Relaxed structures: P63/mmc Ti(10-10) on I41/amd YPO4(100)

6 cells of Ti(10-10) on 2 of YPO4(100), with [1-210] along [001]; the film is strained by +2.8% and −1.4% in the plane and −1.1% along its normal. The learned potential PET-MAD placed the film on the substrate, for up to three pairs of terminations. DFT then relaxed up to 6 Å on each side of the interface, with the rest of the substrate held and the rest of the film rigid, and the same atoms of each slab alone.

The interface (O96P24Ti60Y24), relaxed in r2SCAN+rVV10:
204
Lattice="6.0219 0 0 0 13.7222 0 0 0 44.8" pbc="T T F"
O 5.505 0 6.675
O 5.03 3.429 6.675
O 5.505 6.861 6.675
O 5.03 10.29 6.675
P 4.497 0 7.796
O 3.492 1.186 7.786
O 1.023 2.244 7.785
P 0.017 3.431 7.795
O 1.021 4.618 7.782
O 3.493 5.674 7.783
P 4.497 6.861 7.796
O 3.492 8.048 7.786
O 1.023 9.105 7.785
P 0.017 10.291 7.795
O 1.021 11.479 7.782
O 3.493 12.535 7.783
Y 1.41 0 7.916
Y 3.103 3.431 7.919
Y 1.41 6.861 7.916
Y 3.103 10.292 7.919
O 5.389 -0.001 9.084
O 5.149 3.432 9.085
O 5.389 6.86 9.084
O 5.149 10.293 9.085
O 2.481 3.433 10.102
O 2.033 6.859 10.102
O 2.481 10.294 10.102
O 2.033 13.721 10.102
P 3.001 0 11.302
Y 6.004 0.001 11.299
O 3.956 1.206 11.304
O 0.559 2.226 11.304
P 1.514 3.431 11.303
Y 4.534 3.432 11.298
O 0.558 4.636 11.307
O 3.958 5.656 11.306
P 3.001 6.861 11.302
Y 6.004 6.862 11.299
O 3.956 8.067 11.304
O 0.559 9.087 11.304
P 1.514 10.292 11.303
Y 4.534 10.293 11.298
O 0.558 11.497 11.307
O 3.958 12.517 11.306
O 2.054 0 12.513
O 2.462 3.431 12.513
O 2.054 6.861 12.513
O 2.462 10.292 12.513
O 5.473 0 13.536
O 5.065 3.431 13.536
O 5.473 6.861 13.536
O 5.065 10.292 13.536
Y 1.505 0 14.74
P 4.516 0 14.74
O 3.56 1.204 14.74
O 0.956 2.227 14.74
P 0 3.431 14.74
Y 3.011 3.431 14.74
O 0.956 4.634 14.74
O 3.56 5.658 14.74
Y 1.505 6.861 14.74
P 4.516 6.861 14.74
O 3.56 8.065 14.74
O 0.956 9.088 14.74
P 0 10.292 14.74
Y 3.011 10.292 14.74
O 0.956 11.495 14.74
O 3.56 12.519 14.74
O 5.473 0 15.943
O 5.065 3.431 15.943
O 5.473 6.861 15.943
O 5.065 10.292 15.943
O 2.054 0 16.967
O 2.462 3.431 16.967
O 2.054 6.861 16.967
O 2.462 10.292 16.967
Y 0 0 18.171
P 3.011 0 18.171
O 3.967 1.204 18.171
O 0.549 2.227 18.171
P 1.505 3.431 18.171
Y 4.516 3.431 18.171
O 0.549 4.634 18.171
O 3.967 5.658 18.171
Y 0 6.861 18.171
P 3.011 6.861 18.171
O 3.967 8.065 18.171
O 0.549 9.088 18.171
P 1.505 10.292 18.171
Y 4.516 10.292 18.171
O 0.549 11.495 18.171
O 3.967 12.519 18.171
O 2.054 0 19.374
O 2.462 3.431 19.374
O 2.054 6.861 19.374
O 2.462 10.292 19.374
O 5.473 0 20.398
O 5.065 3.431 20.398
O 5.473 6.861 20.398
O 5.065 10.292 20.398
O 3.554 1.196 21.617
O 0.962 2.234 21.616
P 0.015 3.449 21.595
Y 3.032 3.441 21.583
O 0.986 4.643 21.566
O 3.546 5.664 21.603
Y 1.496 6.872 21.615
P 4.523 6.858 21.619
O 3.559 8.064 21.625
O 0.957 9.088 21.624
Y 3.02 10.28 21.615
P 6.015 10.295 21.619
O 0.971 11.488 21.602
O 3.53 12.509 21.565
Y 1.485 13.711 21.583
P 4.502 13.703 21.595
O 5.083 3.508 22.796
O 5.475 6.843 22.825
O 5.064 10.307 22.825
O 5.455 13.644 22.796
O 2.497 3.558 23.825
O 2.019 13.592 23.826
O 2.002 6.918 23.893
O 2.514 10.233 23.893
O 3.94 1.243 24.707
O 0.575 2.185 24.706
Y 6.015 0.038 25.034
P 2.992 0.087 24.968
P 1.524 3.341 24.968
Y 4.523 3.39 25.034
O 3.916 5.659 24.964
P 3.026 6.897 25.025
P 1.491 10.254 25.026
O 0.601 11.492 24.966
O 4.016 8.089 25.108
O 0.504 9.061 25.116
Y 6 6.763 25.198
Y 4.539 10.386 25.196
O 0.587 4.541 25.261
O 3.929 12.608 25.263
O 2.126 0.246 26.258
O 2.391 3.184 26.257
O 2.162 7.06 26.312
O 2.361 10.095 26.311
Ti 3.861 8.386 27.497
Ti 0.653 8.765 27.494
Ti 0.57 4.077 27.61
Ti 3.949 13.077 27.611
Ti 2.263 1.717 28.038
Ti 3.748 4.018 27.961
Ti 0.765 13.146 27.965
Ti 2.069 6.316 28.346
Ti 2.458 10.834 28.348
Ti 5.271 1.72 28.378
Ti 5.313 6.319 28.476
Ti 5.242 10.841 28.478
Ti 2.243 8.573 30.001
Ti 2.149 3.973 30.055
Ti 5.259 8.577 30.074
Ti 2.352 13.171 30.055
Ti 5.322 4.009 30.165
Ti 5.199 13.141 30.163
Ti 0.76 1.662 30.787
Ti 3.75 1.762 30.788
Ti 3.71 6.257 30.775
Ti 0.799 10.892 30.778
Ti 0.755 6.3 30.92
Ti 3.753 10.846 30.918
Ti 0.741 4 32.594
Ti 3.752 4 32.594
Ti 0.741 8.574 32.594
Ti 3.752 8.574 32.594
Ti 0.741 13.148 32.594
Ti 3.752 13.148 32.594
Ti 2.248 1.712 33.364
Ti 5.259 1.712 33.364
Ti 2.248 6.286 33.364
Ti 5.259 6.286 33.364
Ti 2.248 10.861 33.364
Ti 5.259 10.861 33.364
Ti 2.233 4.004 35.1
Ti 5.244 4.004 35.1
Ti 2.233 8.578 35.1
Ti 5.244 8.578 35.1
Ti 2.233 13.152 35.1
Ti 5.244 13.152 35.1
Ti 0.731 1.717 35.838
Ti 3.742 1.717 35.838
Ti 0.731 6.291 35.838
Ti 3.742 6.291 35.838
Ti 0.731 10.865 35.838
Ti 3.742 10.865 35.838
Ti 0.719 4 37.473
Ti 3.73 4 37.473
Ti 0.719 8.574 37.473
Ti 3.73 8.574 37.473
Ti 0.719 13.148 37.473
Ti 3.73 13.148 37.473
Ti 2.226 1.716 38.218
Ti 5.237 1.716 38.218
Ti 2.226 6.29 38.218
Ti 5.237 6.29 38.218
Ti 2.226 10.864 38.218
Ti 5.237 10.864 38.218

The strained slab of P63/mmc Ti(10-10) alone (Ti60), relaxed in r2SCAN+rVV10:
60
Lattice="6.0219 0 0 0 13.7222 0 0 0 24" pbc="T T F"
Ti 0.94 3.987 6.68
Ti 3.565 3.989 6.679
Ti 0.586 8.538 6.676
Ti 3.921 8.54 6.678
Ti 0.588 13.155 6.672
Ti 3.92 13.151 6.673
Ti 2.253 1.664 7.42
Ti 5.263 1.753 7.428
Ti 5.263 6.214 7.427
Ti 2.252 6.31 7.421
Ti 5.266 10.845 7.396
Ti 2.254 10.841 7.459
Ti 2.256 3.985 9.144
Ti 5.266 3.984 9.146
Ti 2.255 8.569 9.114
Ti 5.267 8.55 9.131
Ti 2.255 13.121 9.102
Ti 5.266 13.144 9.13
Ti 0.747 1.695 9.862
Ti 3.759 1.694 9.863
Ti 0.745 6.273 9.861
Ti 3.762 6.274 9.861
Ti 0.76 10.847 9.861
Ti 3.748 10.847 9.86
Ti 0.752 3.984 11.613
Ti 3.763 3.984 11.613
Ti 0.752 8.558 11.613
Ti 3.763 8.558 11.613
Ti 0.752 13.132 11.613
Ti 3.763 13.132 11.613
Ti 2.259 1.697 12.383
Ti 5.27 1.697 12.383
Ti 2.259 6.271 12.383
Ti 5.27 6.271 12.383
Ti 2.259 10.845 12.383
Ti 5.27 10.845 12.383
Ti 2.244 3.988 14.119
Ti 5.255 3.988 14.119
Ti 2.244 8.562 14.119
Ti 5.255 8.562 14.119
Ti 2.244 13.136 14.119
Ti 5.255 13.136 14.119
Ti 0.742 1.701 14.857
Ti 3.753 1.701 14.857
Ti 0.742 6.275 14.857
Ti 3.753 6.275 14.857
Ti 0.742 10.849 14.857
Ti 3.753 10.849 14.857
Ti 0.73 3.984 16.492
Ti 3.741 3.984 16.492
Ti 0.73 8.558 16.492
Ti 3.741 8.558 16.492
Ti 0.73 13.133 16.492
Ti 3.741 13.133 16.492
Ti 2.237 1.7 17.238
Ti 5.248 1.7 17.238
Ti 2.237 6.274 17.238
Ti 5.248 6.274 17.238
Ti 2.237 10.848 17.238
Ti 5.248 10.848 17.238
